Relaxed structures from a DFT study of a Si vacancy near the interface of SiO2 on the polar faces of 4H-SiC

They can include metastable forms and reference structures, such as a clean host or a free molecule. Learned potentials proposed many of the starting structures, and made any amorphous part.

A periodic cell (C91H8O63Si119, charge -1, net moment 3 μB), relaxed in HSE06:
281
Lattice="11.0972 0 0 -0.4268 11.089 0 -0.8096 0.6209 25.9901" pbc="T T T"
C 4.061 4.633 0.514
C 3.168 7.623 0.634
C 7.965 1.047 0.744
C 4.938 1.632 0.661
C 0.971 5.299 0.729
C 6.154 6.862 0.71
C 8.274 9.032 0.709
C 10.851 0.113 0.777
C 1.889 2.383 0.769
C 10.016 3.054 0.8
C 7.034 3.89 0.793
C 9.185 6.068 0.813
C 0.182 8.291 0.809
C 5.304 9.816 0.789
C 2.318 10.561 0.77
Si 3.629 2.896 1.25
Si 2.752 5.851 1.185
Si 5.738 5.129 1.309
Si 4.875 8.086 1.346
Si 7.033 10.325 1.287
Si 1.46 0.664 1.394
Si 6.601 2.175 1.371
Si 0.609 3.579 1.401
Si 8.739 4.321 1.409
Si -0.223 6.584 1.444
Si 7.853 7.322 1.359
Si 1.894 8.817 1.355
Si 9.982 9.5 1.393
Si 4.035 11.041 1.379
Si 9.635 1.366 1.513
C 2.754 5.841 3.131
C 3.624 2.896 3.171
C 5.73 5.111 3.204
C 7.873 7.321 3.229
C 4.877 8.072 3.224
C 1.906 8.801 3.231
C 7.035 10.31 3.192
C 1.467 0.67 3.261
C 9.607 1.389 3.337
C 6.598 2.149 3.251
C 0.622 3.61 3.273
C 8.738 4.359 3.275
C -0.215 6.571 3.286
C 10 9.52 3.27
C 4.034 11.035 3.252
Si 2.344 4.125 3.83
Si 4.45 6.341 3.831
Si 6.595 8.573 3.842
Si 6.175 0.423 3.876
Si 3.181 1.175 3.869
Si 0.212 1.893 3.931
Si 8.306 2.631 3.906
Si 5.313 3.386 3.854
Si 10.449 4.849 3.904
Si 7.442 5.601 3.866
Si 1.497 7.073 3.857
Si 9.584 7.806 3.899
Si 3.602 9.304 3.877
Si 0.615 10.024 3.896
Si 8.732 10.745 3.921
C 5.315 3.381 5.75
C 2.349 4.125 5.738
C 4.455 6.34 5.732
C 1.502 7.067 5.749
C 9.548 7.651 5.72
C 6.586 8.564 5.738
C 0.778 10.072 5.726
C 8.615 10.856 5.74
C 6.155 0.415 5.763
C 3.184 1.185 5.768
C 0.204 1.9 5.8
C 8.3 2.646 5.781
C 10.454 4.843 5.779
C 7.431 5.597 5.753
C 3.616 9.295 5.767
Si 1.473 0.666 6.411
Si 9.588 1.387 6.394
Si 6.591 2.134 6.377
Si 3.617 2.894 6.388
Si 0.644 3.625 6.382
Si 8.73 4.373 6.373
Si 5.73 5.109 6.361
Si 2.765 5.843 6.383
Si -0.208 6.59 6.378
Si 7.866 7.341 6.369
Si 4.889 8.065 6.371
Si 1.9 8.791 6.397
Si 7.019 10.271 6.404
Si 4.026 11.025 6.391
C 5.727 5.113 8.246
C 7.858 7.335 8.242
C 1.482 0.677 8.298
C 9.579 1.4 8.264
C 6.583 2.128 8.262
C 3.616 2.888 8.288
C 0.649 3.63 8.262
C 8.734 4.365 8.254
C 2.763 5.842 8.282
C -0.206 6.581 8.251
C 4.888 8.064 8.268
C 1.913 8.795 8.285
C 7.007 10.282 8.293
C 4.031 11.022 8.29
C 10.011 9.54 8.432
Si 10.042 3.11 8.847
Si 6.995 3.86 8.832
Si 9.166 6.125 8.82
Si 7.878 0.917 8.911
Si 4.884 1.652 8.936
Si 1.912 2.402 8.923
Si 4.036 4.61 8.916
Si 1.054 5.349 8.909
Si 6.167 6.834 8.887
Si 3.19 7.568 8.915
Si 0.196 8.307 8.882
Si 8.3 9.051 8.885
Si 5.307 9.786 8.92
Si 2.327 10.523 8.912
Si -0.665 11.267 8.893
C 10.054 3.1 10.709
C 6.984 3.85 10.684
C 9.164 6.126 10.672
C 7.879 0.925 10.825
C 1.911 2.413 10.831
C 4.04 4.61 10.824
C 1.055 5.343 10.82
C 6.165 6.831 10.785
C 3.196 7.568 10.822
C 0.202 8.291 10.794
C 8.285 9.046 10.801
C 5.306 9.786 10.827
C 2.326 10.526 10.805
C -0.666 11.289 10.804
C 4.881 1.652 10.867
Si 8.734 4.36 11.086
Si 1.47 0.679 11.404
Si 9.59 1.43 11.447
Si 6.607 2.166 11.444
Si 5.773 5.095 11.383
Si 2.766 5.845 11.449
Si -0.254 6.565 11.39
Si 7.882 7.304 11.382
Si 1.897 8.799 11.413
Si 10.014 9.546 11.371
Si 7.019 10.281 11.434
Si 3.602 2.903 11.495
Si 0.605 3.624 11.452
Si 4.902 8.062 11.459
Si 4.02 10.999 11.475
C 8.739 4.341 12.811
C 1.477 0.68 13.265
C 5.819 5.082 13.266
C -0.284 6.531 13.295
C 7.901 7.269 13.281
C 1.88 8.797 13.292
C 10.016 9.56 13.254
C 7.019 10.283 13.327
C 9.582 1.456 13.429
C 6.621 2.18 13.379
C 0.564 3.627 13.409
C 2.785 5.86 13.356
C 4.92 8.056 13.405
C 4.02 10.982 13.402
C 3.583 2.923 13.461
Si 10.193 4.794 13.838
Si 7.64 5.438 13.786
Si 9.598 7.817 13.834
Si 8.357 2.883 13.867
Si 4.556 6.299 13.914
Si 1.421 7.073 13.887
Si 0.616 10.046 13.874
Si 8.731 10.776 13.919
Si 6.17 0.432 13.959
Si 3.161 1.148 13.958
Si 0.224 1.874 13.987
Si 5.349 3.416 13.953
Si 2.247 4.197 14.035
Si 6.666 8.528 13.953
Si 3.556 9.217 14.027
C 8.719 4.407 15.127
H 1.265 7.142 15.336
O 4.79 6.162 15.547
O 9.542 7.944 15.468
O 0.67 10.212 15.523
O 6.064 0.448 15.579
O 2.952 1.029 15.59
O 5.51 3.628 15.588
O 6.993 8.563 15.587
O 3.328 8.943 15.65
O 8.738 10.514 15.553
O 0.425 1.656 15.652
O 1.996 4.484 15.656
Si 8.491 9.003 16.112
Si 1.527 0.542 16.208
H 8.702 4.448 16.212
Si 5.183 4.914 16.509
Si 6.213 0.756 17.139
H 10.392 1.758 17.072
Si 2.401 5.137 17.087
O 2.442 6.752 17.089
Si 3.074 8.248 17.104
O 7.442 1.781 17.329
O 3.88 4.575 17.403
O 6.267 5.276 17.647
O 4.881 1.471 17.737
O 8.751 8.946 17.682
O 4.528 8.192 17.795
O 1.22 11.49 17.812
O 10.014 1.552 17.936
O 6.056 10.415 17.865
O 2.077 9.095 18.061
O 1.508 4.595 18.323
Si 8.606 2.159 18.381
O 8.712 3.78 18.512
Si 5.57 9.076 18.636
O 8.941 6.482 18.708
Si 8.386 7.992 18.926
Si 1.476 10.321 18.929
O 6.776 8.079 19.037
Si 4.545 2.222 19.135
Si 5.87 5.04 19.239
O 2.985 2.609 19.273
O 5.473 3.489 19.413
Si 8.688 5.075 19.484
Si 1.883 3.718 19.646
H 4.824 5.941 19.712
O 0.07 10.02 19.656
O 8.181 1.459 19.777
O 4.86 9.558 19.989
O 7.211 5.231 20.126
O 0.525 3.017 20.18
O 2.511 10.663 20.15
O 4.957 1.166 20.275
O 9.046 8.598 20.254
O 9.778 4.854 20.647
Si 4.057 10.77 20.666
Si 10.092 9.687 20.814
O 2.436 4.659 20.872
Si 8.676 1.163 21.279
Si -0.514 3.602 21.289
O 9.249 10.976 21.307
O 9.546 2.46 21.729
O 1.057 6.693 21.763
O -0.24 9.004 22.066
O 7.349 0.94 22.198
Si 1.661 5.244 22.178
O 4.519 10.69 22.215
O 0.418 4.214 22.482
Si 0.198 7.629 22.768
Si 5.626 11.534 23.067
O 9.976 6.785 23.221
O 2.54 5.491 23.51
O 5.226 1.575 23.838
O 1.153 7.918 24.044
O 8.84 4.456 24.12
O 4.12 3.699 24.242
O 9.754 2.03 24.335
O 5.073 5.997 24.321
O 3.934 8.188 24.28
O 6.672 8.252 24.3
O 2.374 10.116 24.346
O 6.17 10.654 24.29
O 0.001 11.257 24.349
O 2.635 1.579 24.381
O 8.711 10.38 24.352
Si 9.594 5.872 24.495
Si 3.682 5.173 24.625
Si 4.084 2.204 24.771
Si 5.315 7.518 24.839
Si 2.441 8.564 24.782
Si 7.315 9.677 24.852
Si 1.5 11.324 24.925
Si 9.633 11.63 24.912
Si 8.799 3.122 25.073
O -0.092 5.67 25.305
O 7.446 2.148 25.356
O 8.55 6.754 25.368
H 0.999 3.017 25.665
H 6.257 4.496 25.69
H -0.65 8.871 25.705
H 4.459 10.448 25.687

A periodic cell (C91H8O63Si119, charge -1, net moment 1 μB), relaxed in HSE06:
281
Lattice="11.0972 0 0 -0.4268 11.089 0 -0.8096 0.6209 25.9901" pbc="T T T"
C 4.057 4.634 0.514
C 3.163 7.624 0.635
C 7.96 1.05 0.739
C 4.933 1.634 0.66
C 0.967 5.301 0.729
C 6.149 6.864 0.71
C 8.269 9.034 0.709
C 10.846 0.116 0.776
C 1.884 2.384 0.77
C 10.012 3.059 0.796
C 7.029 3.893 0.792
C 9.18 6.071 0.813
C 0.176 8.294 0.813
C 5.296 9.817 0.784
C 2.313 10.562 0.77
Si 3.624 2.897 1.25
Si 2.748 5.852 1.186
Si 5.734 5.131 1.309
Si 4.87 8.087 1.346
Si 7.025 10.328 1.278
Si 1.455 0.665 1.396
Si 6.596 2.177 1.369
Si 0.605 3.582 1.401
Si 8.735 4.325 1.407
Si -0.228 6.587 1.445
Si 7.849 7.324 1.359
Si 1.889 8.818 1.358
Si 9.976 9.503 1.396
Si 4.028 11.043 1.378
Si 9.63 1.372 1.506
C 2.75 5.842 3.131
C 6.593 2.151 3.249
C 3.619 2.897 3.171
C 5.726 5.112 3.203
C 7.87 7.324 3.23
C 4.872 8.073 3.224
C 1.9 8.802 3.233
C 7.024 10.312 3.183
C 1.462 0.67 3.263
C 9.602 1.397 3.329
C 0.618 3.611 3.272
C 8.735 4.362 3.274
C -0.219 6.573 3.287
C 9.993 9.525 3.276
C 4.028 11.035 3.251
Si 2.34 4.125 3.83
Si 4.446 6.342 3.832
Si 6.59 8.573 3.84
Si 6.166 0.426 3.871
Si 3.175 1.176 3.87
Si 0.208 1.894 3.929
Si 8.3 2.636 3.902
Si 5.308 3.388 3.853
Si 10.446 4.851 3.905
Si 7.438 5.603 3.866
Si 1.494 7.074 3.859
Si 9.581 7.807 3.905
Si 3.597 9.305 3.879
Si 0.611 10.024 3.905
Si 8.718 10.755 3.893
C 5.311 3.381 5.749
C 2.346 4.124 5.738
C 4.453 6.34 5.732
C 9.549 7.651 5.725
C 6.587 8.564 5.737
C 0.771 10.068 5.734
C 8.562 10.903 5.712
C 6.147 0.419 5.76
C 3.18 1.184 5.768
C 0.202 1.897 5.8
C 8.294 2.65 5.778
C 10.453 4.841 5.779
C 7.43 5.598 5.753
C 1.5 7.067 5.75
C 3.615 9.293 5.768
Si 1.47 0.659 6.415
Si 9.586 1.409 6.4
Si 6.585 2.136 6.378
Si 3.614 2.893 6.39
Si 0.644 3.624 6.384
Si 8.729 4.376 6.375
Si 5.728 5.109 6.363
Si 2.763 5.843 6.385
Si -0.21 6.59 6.382
Si 7.868 7.339 6.373
Si 4.888 8.063 6.373
Si 1.897 8.792 6.4
Si 6.993 10.269 6.41
Si 4.02 11.023 6.392
C 5.726 5.111 8.246
C 7.859 7.331 8.244
C 1.483 0.674 8.3
C 9.58 1.395 8.263
C 6.582 2.126 8.261
C 3.616 2.886 8.289
C 0.65 3.627 8.262
C 8.734 4.362 8.254
C 2.763 5.84 8.283
C -0.205 6.578 8.253
C 4.888 8.061 8.269
C 1.914 8.792 8.287
C 7.009 10.278 8.292
C 4.032 11.019 8.29
C 10.017 9.533 8.402
Si 10.043 3.106 8.848
Si 6.995 3.858 8.832
Si 9.168 6.123 8.822
Si 7.879 0.915 8.911
Si 4.883 1.649 8.937
Si 1.912 2.398 8.925
Si 4.036 4.607 8.917
Si 1.054 5.347 8.91
Si 6.168 6.832 8.889
Si 3.189 7.566 8.916
Si 0.189 8.312 8.88
Si 8.316 9.049 8.879
Si 5.308 9.782 8.921
Si 2.327 10.519 8.914
Si -0.663 11.249 8.887
C 10.055 3.097 10.71
C 6.985 3.848 10.684
C 9.165 6.123 10.672
C 7.88 0.922 10.824
C 1.911 2.41 10.832
C 4.041 4.607 10.825
C 1.056 5.339 10.821
C 6.166 6.828 10.786
C 3.197 7.565 10.823
C 0.205 8.285 10.795
C 8.286 9.043 10.798
C 5.307 9.783 10.827
C 2.327 10.523 10.806
C -0.665 11.285 10.802
C 4.881 1.649 10.867
Si 8.735 4.358 11.086
Si 1.47 0.675 11.403
Si 9.592 1.425 11.446
Si 6.608 2.163 11.444
Si 5.774 5.092 11.384
Si 2.766 5.842 11.449
Si -0.252 6.563 11.391
Si 7.883 7.303 11.381
Si 1.897 8.795 11.414
Si 10.016 9.541 11.367
Si 7.021 10.276 11.433
Si 3.603 2.9 11.495
Si 0.606 3.621 11.452
Si 4.903 8.059 11.46
Si 4.02 10.996 11.475
C 8.74 4.338 12.811
C 1.478 0.677 13.265
C 5.819 5.08 13.267
C -0.284 6.528 13.296
C 7.902 7.266 13.28
C 1.881 8.794 13.293
C 10.017 9.556 13.252
C 7.02 10.28 13.326
C 9.582 1.453 13.428
C 6.622 2.177 13.379
C 0.565 3.624 13.409
C 2.786 5.857 13.357
C 4.921 8.054 13.405
C 4.021 10.979 13.402
C 3.584 2.92 13.461
Si 10.194 4.791 13.839
Si 7.641 5.436 13.786
Si 9.599 7.814 13.834
Si 8.358 2.88 13.867
Si 4.556 6.296 13.915
Si 1.421 7.07 13.888
Si 0.616 10.043 13.874
Si 8.732 10.772 13.917
Si 6.171 0.429 13.958
Si 3.161 1.145 13.957
Si 0.224 1.871 13.986
Si 5.35 3.413 13.953
Si 2.247 4.194 14.035
Si 6.667 8.525 13.953
Si 3.557 9.214 14.028
C 8.72 4.404 15.127
H 1.265 7.138 15.337
O 4.791 6.159 15.548
O 9.543 7.942 15.468
O 0.67 10.209 15.523
O 6.063 0.446 15.579
O 2.952 1.026 15.59
O 5.511 3.625 15.588
O 6.994 8.56 15.587
O 8.738 10.511 15.552
O 0.424 1.653 15.652
O 1.996 4.481 15.656
O 3.329 8.941 15.651
Si 8.492 9.001 16.111
Si 1.527 0.539 16.207
H 8.703 4.444 16.212
Si 5.184 4.911 16.509
Si 6.213 0.754 17.138
H 10.39 1.752 17.072
Si 2.402 5.135 17.086
O 2.444 6.749 17.09
Si 3.074 8.246 17.104
O 7.443 1.778 17.327
O 3.88 4.572 17.404
O 6.267 5.274 17.647
O 4.881 1.469 17.738
O 8.752 8.944 17.682
O 4.527 8.19 17.798
O 1.221 11.489 17.811
O 10.014 1.552 17.939
O 6.056 10.414 17.864
O 2.076 9.092 18.061
O 1.508 4.594 18.323
Si 8.605 2.158 18.381
O 8.71 3.779 18.512
Si 5.571 9.075 18.636
O 8.941 6.48 18.707
Si 8.386 7.99 18.925
Si 1.476 10.319 18.928
O 6.776 8.078 19.037
Si 4.545 2.22 19.135
Si 5.869 5.039 19.239
O 2.985 2.609 19.275
O 5.473 3.488 19.414
Si 8.687 5.074 19.483
Si 1.882 3.717 19.646
H 4.822 5.939 19.711
O 0.069 10.021 19.655
O 8.177 1.46 19.777
O 4.862 9.558 19.99
O 7.21 5.231 20.126
O 2.511 10.659 20.15
O 0.525 3.016 20.181
O 4.955 1.165 20.276
O 9.047 8.595 20.253
O 9.777 4.853 20.647
Si 4.057 10.769 20.666
Si 10.091 9.687 20.812
O 2.434 4.659 20.873
Si 8.673 1.163 21.278
Si -0.516 3.6 21.289
O 9.245 10.974 21.306
O 9.545 2.458 21.729
O 1.054 6.693 21.763
O -0.241 9.006 22.065
O 7.347 0.94 22.199
Si 1.658 5.244 22.178
O 4.518 10.689 22.216
O 0.416 4.214 22.482
Si 0.196 7.63 22.767
Si 5.623 11.534 23.067
O 9.973 6.788 23.22
O 2.536 5.492 23.51
O 5.22 1.575 23.837
O 1.149 7.919 24.044
O 8.837 4.46 24.116
O 4.117 3.701 24.242
O 9.749 2.032 24.335
O 5.069 5.999 24.321
O 3.929 8.19 24.281
O 6.667 8.253 24.299
O 2.369 10.117 24.346
O 6.167 10.656 24.291
O -0.004 11.259 24.348
O 2.63 1.581 24.381
O 8.708 10.381 24.352
Si 9.59 5.875 24.494
Si 3.678 5.174 24.625
Si 4.08 2.205 24.77
Si 5.31 7.519 24.84
Si 2.436 8.566 24.783
Si 7.312 9.678 24.851
Si 1.495 11.325 24.924
Si 9.629 11.631 24.911
Si 8.794 3.126 25.069
O -0.097 5.672 25.305
O 7.439 2.154 25.351
O 8.547 6.758 25.368
H 0.995 3.017 25.666
H 6.252 4.499 25.689
H -0.658 8.876 25.709
H 4.447 10.447 25.683

A periodic cell (C91H8O63Si119, charge -2, net moment 2 μB), relaxed in HSE06:
281
Lattice="11.0972 0 0 -0.4268 11.089 0 -0.8096 0.6209 25.9901" pbc="T T T"
C 4.065 4.633 0.516
C 3.172 7.623 0.632
C 7.967 1.049 0.744
C 4.941 1.632 0.663
C 0.975 5.3 0.73
C 6.156 6.863 0.71
C 8.276 9.033 0.707
C 10.853 0.115 0.774
C 1.893 2.385 0.764
C 10.02 3.057 0.799
C 7.037 3.891 0.795
C 9.187 6.069 0.814
C 0.184 8.292 0.805
C 5.305 9.817 0.789
C 2.32 10.561 0.77
Si 2.756 5.852 1.192
Si 3.63 2.896 1.257
Si 5.742 5.13 1.316
Si 7.034 10.325 1.291
Si 1.462 0.667 1.399
Si 6.604 2.175 1.377
Si 0.614 3.58 1.405
Si 8.742 4.323 1.414
Si -0.219 6.587 1.445
Si 7.856 7.324 1.362
Si 4.878 8.087 1.353
Si 1.895 8.816 1.361
Si 9.986 9.501 1.4
Si 4.035 11.04 1.387
Si 9.639 1.367 1.515
C 2.758 5.841 3.131
C 3.627 2.897 3.172
C 5.734 5.112 3.206
C 7.877 7.322 3.229
C 4.881 8.073 3.226
C 1.91 8.797 3.223
C 7.036 10.311 3.191
C 1.468 0.677 3.252
C 9.61 1.392 3.334
C 6.601 2.149 3.253
C 0.625 3.612 3.273
C 8.742 4.359 3.277
C -0.211 6.571 3.283
C 10.009 9.523 3.267
C 4.035 11.034 3.255
Si 2.348 4.125 3.834
Si 4.453 6.343 3.836
Si 6.599 8.573 3.847
Si 6.175 0.422 3.881
Si 3.177 1.173 3.881
Si 0.218 1.89 3.933
Si 8.309 2.63 3.911
Si 5.315 3.386 3.859
Si 10.454 4.852 3.908
Si 7.446 5.603 3.871
Si 1.501 7.079 3.86
Si 9.592 7.812 3.892
Si 3.598 9.304 3.889
Si 0.637 10.031 3.934
Si 8.74 10.745 3.912
C 2.353 4.128 5.739
C 4.46 6.341 5.734
C 1.507 7.073 5.747
C 9.545 7.622 5.71
C 6.597 8.562 5.742
C 0.77 10.071 5.708
C 8.591 10.88 5.728
C 6.158 0.416 5.766
C 3.193 1.198 5.772
C 0.211 1.898 5.799
C 8.304 2.647 5.784
C 5.321 3.385 5.752
C 10.459 4.844 5.78
C 7.436 5.598 5.757
C 3.632 9.287 5.773
Si 1.473 0.619 6.387
Si 9.599 1.392 6.401
Si 6.593 2.134 6.38
Si 3.621 2.894 6.389
Si 0.649 3.619 6.383
Si 8.735 4.373 6.378
Si 5.733 5.111 6.365
Si 2.765 5.85 6.383
Si -0.195 6.591 6.384
Si 7.868 7.34 6.383
Si 4.894 8.068 6.376
Si 1.877 8.832 6.374
Si 7.014 10.269 6.418
Si 4.021 11.023 6.39
C 5.724 5.112 8.249
C 1.474 0.667 8.291
C 9.577 1.395 8.267
C 6.581 2.127 8.264
C 3.613 2.888 8.29
C 0.648 3.628 8.263
C 8.733 4.363 8.258
C 2.76 5.843 8.283
C -0.208 6.583 8.255
C 7.855 7.334 8.252
C 4.886 8.062 8.273
C 1.902 8.798 8.279
C 7.004 10.278 8.302
C 4.027 11.02 8.292
C 9.987 9.532 8.421
Si 10.042 3.102 8.846
Si 6.993 3.859 8.832
Si 9.165 6.128 8.822
Si 7.879 0.912 8.91
Si 4.88 1.649 8.932
Si 1.904 2.387 8.914
Si 4.031 4.609 8.914
Si 1.05 5.351 8.906
Si 6.166 6.835 8.89
Si 3.176 7.576 8.906
Si 0.162 8.336 8.872
Si 8.326 9.058 8.895
Si 5.305 9.786 8.92
Si 2.315 10.519 8.905
Si -0.677 11.221 8.881
C 10.05 3.1 10.711
C 6.982 3.849 10.686
C 9.16 6.127 10.677
C 7.876 0.921 10.828
C 1.907 2.41 10.829
C 4.037 4.608 10.825
C 1.052 5.34 10.821
C 6.159 6.827 10.79
C 3.192 7.567 10.821
C 0.205 8.282 10.8
C 8.263 9.039 10.819
C 5.298 9.785 10.83
C 2.32 10.524 10.806
C -0.669 11.295 10.809
C 4.877 1.65 10.868
Si 8.733 4.361 11.085
Si 10.007 9.542 11.345
Si 1.461 0.676 11.4
Si 9.591 1.426 11.443
Si 6.605 2.162 11.44
Si 0.603 3.62 11.445
Si 5.769 5.092 11.382
Si 2.761 5.845 11.443
Si -0.254 6.567 11.388
Si 7.875 7.305 11.386
Si 1.889 8.795 11.41
Si 7.013 10.275 11.437
Si 3.597 2.9 11.488
Si 4.896 8.06 11.454
Si 4.011 10.996 11.47
C 8.734 4.338 12.812
C 10.011 9.557 13.248
C 1.474 0.678 13.268
C 5.814 5.08 13.269
C -0.288 6.527 13.298
C 7.896 7.264 13.289
C 1.878 8.796 13.295
C 7.012 10.283 13.335
C 9.576 1.454 13.432
C 6.617 2.178 13.379
C 0.56 3.625 13.41
C 2.781 5.858 13.355
C 4.915 8.055 13.407
C 4.016 10.981 13.403
C 3.579 2.921 13.46
Si 10.19 4.792 13.837
Si 7.636 5.436 13.788
Si 9.595 7.817 13.83
Si 8.354 2.879 13.865
Si 5.344 3.413 13.949
Si 4.55 6.298 13.91
Si 1.416 7.071 13.884
Si 0.609 10.043 13.869
Si 8.729 10.773 13.914
Si 6.166 0.431 13.956
Si 3.156 1.146 13.955
Si 0.218 1.871 13.983
Si 2.244 4.195 14.028
Si 6.662 8.526 13.953
Si 3.551 9.217 14.023
C 8.715 4.401 15.129
H 1.266 7.137 15.334
O 4.782 6.16 15.548
O 9.541 7.943 15.469
O 0.666 10.209 15.523
O 6.056 0.451 15.581
O 2.95 1.029 15.592
O 5.503 3.623 15.589
O 6.989 8.562 15.592
O 8.735 10.514 15.554
O 0.419 1.654 15.655
O 1.998 4.481 15.657
O 3.329 8.946 15.654
Si 8.489 9.003 16.106
Si 1.523 0.539 16.201
H 8.699 4.441 16.214
Si 5.179 4.911 16.504
Si 6.207 0.758 17.135
H 10.387 1.746 17.059
Si 2.401 5.137 17.082
O 2.442 6.751 17.095
Si 3.072 8.248 17.1
O 7.436 1.783 17.334
O 3.88 4.576 17.409
O 6.265 5.273 17.645
O 4.876 1.473 17.739
O 8.749 8.946 17.68
O 4.524 8.192 17.8
O 1.218 11.488 17.809
O 10.012 1.557 17.93
O 6.05 10.42 17.868
O 2.076 9.091 18.065
O 1.507 4.598 18.322
Si 8.604 2.158 18.379
O 8.708 3.78 18.52
Si 5.567 9.078 18.635
O 8.937 6.482 18.711
Si 8.384 7.994 18.922
Si 1.475 10.321 18.925
O 6.774 8.083 19.038
Si 4.54 2.223 19.135
Si 5.864 5.041 19.234
O 2.98 2.61 19.276
O 5.467 3.491 19.418
Si 8.682 5.077 19.487
Si 1.88 3.722 19.645
H 4.819 5.943 19.707
O 0.07 10.021 19.657
O 8.184 1.456 19.776
O 4.859 9.56 19.991
O 7.204 5.234 20.125
O 2.51 10.664 20.148
O 0.52 3.023 20.178
O 4.953 1.169 20.276
O 9.045 8.599 20.251
O 9.77 4.857 20.652
Si 4.055 10.772 20.667
Si 10.092 9.685 20.814
O 2.435 4.66 20.872
Si 8.675 1.162 21.28
Si -0.518 3.605 21.291
O 9.249 10.975 21.307
O 9.545 2.459 21.726
O 1.056 6.691 21.763
O -0.24 9 22.063
O 7.346 0.941 22.194
Si 1.662 5.244 22.182
O 4.518 10.693 22.215
O 0.419 4.214 22.481
Si 0.2 7.627 22.773
Si 5.625 11.536 23.07
O 9.977 6.784 23.222
O 2.543 5.488 23.51
O 5.225 1.578 23.836
O 1.159 7.918 24.04
O 8.847 4.453 24.115
O 4.12 3.699 24.241
O 9.753 2.029 24.332
O 5.072 6 24.318
O 3.937 8.191 24.276
O 6.672 8.254 24.296
O 2.372 10.115 24.342
O 8.711 10.383 24.347
O 6.172 10.653 24.286
O 0.003 11.259 24.346
O 2.639 1.577 24.378
Si 9.596 5.87 24.499
Si 3.684 5.173 24.632
Si 4.085 2.205 24.777
Si 5.316 7.519 24.843
Si 2.445 8.566 24.787
Si 7.317 9.678 24.855
Si 1.501 11.324 24.93
Si 9.635 11.63 24.915
Si 8.802 3.121 25.076
O -0.088 5.676 25.303
O 7.447 2.15 25.354
O 8.545 6.748 25.366
H 1.006 3.027 25.661
H 6.26 4.497 25.692
H -0.65 8.874 25.702
H 4.458 10.449 25.688
